Relaxed surfaces of SrY4Si3O13 (P1)

Miller indices refer to the conventional cell with roughly a = 9.5 Å, b = 6.8 Å, c = 9.5 Å, alpha = 90.0°, beta = 120.0°, gamma = 90.0°. A slab's termination, or an adsorbate's site, needn't be the most stable one. Unless it was free, the lattice is the bulk crystal's, which may come from another functional.

A (010) slab (52 O, 12 Si, 4 Sr and 16 Y atoms), relaxed in r2SCAN with the first 34 atoms held:
84
Lattice="9.4117 0 0 4.6596 8.2021 0 0 0 29.1088" pbc="T T F"
Si 5.737 0.289 12.818
O 4.272 1.02 12.759
Y 8.267 1.923 12.838
O 3.448 3.767 12.816
Y 3.542 6.208 12.805
Si 2.011 2.978 12.921
O 6.298 3.321 12.946
Si 6.321 4.952 12.9
O 10.411 6.887 12.877
Y 6.821 8.142 12.857
O 13.974 8.178 12.859
O 10.135 3.935 13.039
O 7.781 5.611 12.969
O 6.435 0.936 14.127
O 5.388 5.525 14.103
O 2.159 1.978 14.209
Y 9.516 5.555 14.537
Y 4.688 2.578 14.572
O 12.051 5.983 14.877
O 8.638 2.451 15.031
O 7.486 7.484 14.97
O 7.853 4.835 15.998
O 10.7 4.208 16.129
Sr 7.319 0.037 16.221
O 6.265 2.754 16.248
Si 7.812 3.221 16.205
O 3.982 4.049 16.212
Si 12.103 5.036 16.204
O 9.744 7.123 16.172
Y 1.14 1.854 16.295
Y 5.878 6.205 16.25
Si 8.344 7.92 16.292
O 4.964 8.099 16.335
O 3.859 1.335 16.365
Y 9.544 5.829 7.981
O 11.746 6.198 8.035
O 7.663 7.236 8.125
O 8.727 2.381 8.269
O 7.932 4.816 9.149
Sr 7.369 0.171 9.346
O 10.805 4.232 9.255
O 4.18 4.506 9.27
Si 12.139 5.215 9.303
Si 7.877 3.19 9.372
O 5.025 8.059 9.422
O 3.471 1.422 9.502
O 6.357 2.697 9.475
Y 5.918 6.164 9.478
O 9.753 7.383 9.468
Si 8.24 8.011 9.456
Y 1.103 1.88 9.559
O 12.065 6.058 10.707
O 8.683 2.845 10.777
O 7.472 7.359 10.758
Y 4.757 2.799 10.869
Sr 9.469 5.411 11.176
O 5.5 5.367 11.547
O 6.599 0.882 11.579
O 1.809 1.948 11.686
O 12.121 5.978 17.529
O 8.621 2.778 17.555
O 7.529 7.347 17.584
Y 4.812 2.709 17.88
Sr 9.424 5.431 18.254
O 5.408 5.424 18.418
O 6.724 0.842 18.491
O 1.83 1.823 18.482
O 4.401 0.917 19.526
O 3.31 3.741 19.453
Y 12.93 6.209 19.54
Y 8.359 1.915 19.581
O 6.396 3.354 19.582
Y 6.865 8.088 19.585
Si 5.907 0.28 19.794
Si 1.971 2.831 19.774
Si 6.182 4.971 19.807
O 4.629 8.118 19.828
O 10.776 6.898 19.925
O 9.963 3.54 19.984
O 7.442 5.927 20.032
O 2.505 1.913 21.033
O 5.048 4.969 21.001
O 6.396 1.187 21.08
Y 4.67 2.674 21.093

A (010) slab (52 O, 12 Si, 4 Sr and 16 Y atoms), relaxed in r2SCAN with the first 34 atoms held:
84
Lattice="9.4117 0 0 4.6596 8.2021 0 0 0 28.6749" pbc="T T F"
O 7.846 4.876 12.171
O 10.692 4.249 12.301
O 9.736 7.164 12.345
Sr 7.312 0.078 12.394
O 6.257 2.794 12.421
Si 7.805 3.262 12.377
O 3.975 4.09 12.385
Si 12.096 5.077 12.377
Y 5.87 6.246 12.423
O 3.852 1.376 12.538
Y 1.132 1.894 12.468
Si 8.337 7.961 12.465
O 4.957 8.14 12.508
O 8.598 2.827 13.741
O 12.128 5.993 13.717
O 7.507 7.405 13.757
Y 4.807 2.758 14.138
Sr 9.424 5.421 14.138
O 5.5 5.326 14.537
O 6.541 0.929 14.571
O 1.868 1.979 14.649
Si 5.737 0.289 15.827
O 4.272 1.02 15.768
Y 8.267 1.923 15.847
O 3.448 3.767 15.826
Y 3.542 6.208 15.814
Si 2.011 2.978 15.931
Si 6.321 4.952 15.91
O 10.411 6.887 15.886
Y 6.821 8.142 15.867
O 13.974 8.178 15.869
O 6.298 3.321 15.956
O 10.135 3.935 16.048
O 7.781 5.611 15.978
O 6.955 0.784 7.815
O 5.467 5.957 7.98
O 1.391 1.847 8.095
Si 5.847 0.301 8.907
O 4.299 0.815 8.892
O 6.547 3.516 9.043
O 3.194 3.911 9.031
O 10.675 6.888 9.029
Y 8.351 1.998 9.077
Si 6.361 5.127 9.061
Y 3.546 6.227 9.094
Y 6.809 8.187 9.125
Si 1.852 2.998 9.158
O 7.74 5.969 9.164
O 9.902 3.857 9.366
O 13.95 8.184 9.56
O 6.381 1.058 10.278
O 5.394 5.314 10.414
O 2.223 2.043 10.474
Y 4.727 2.74 10.476
Y 9.489 5.673 10.491
O 12.114 6.098 11.139
O 7.385 7.54 11.232
O 8.624 2.379 11.304
O 6.346 0.941 17.204
O 5.4 5.478 17.156
O 2.203 2.012 17.262
Y 4.699 2.573 17.454
Y 9.508 5.561 17.486
O 12.094 6.021 17.949
O 8.564 2.349 18.099
O 7.447 7.519 18.056
O 7.8 4.758 19
O 10.733 4.171 19.11
Y 1.058 1.838 19.192
Y 5.896 6.24 19.179
O 9.733 7.147 19.238
Si 7.853 3.17 19.321
O 4.054 4.145 19.326
Si 12.076 5.084 19.276
Sr 11.98 8.184 19.264
Si 8.28 7.822 19.434
O 4.947 8.087 19.435
O 6.311 2.582 19.54
O 3.651 1.275 19.666
O 8.813 2.859 20.584
O 11.951 5.933 20.626
O 7.531 7.026 20.621
Y 4.653 2.755 20.839
Sr 9.477 5.325 21.002
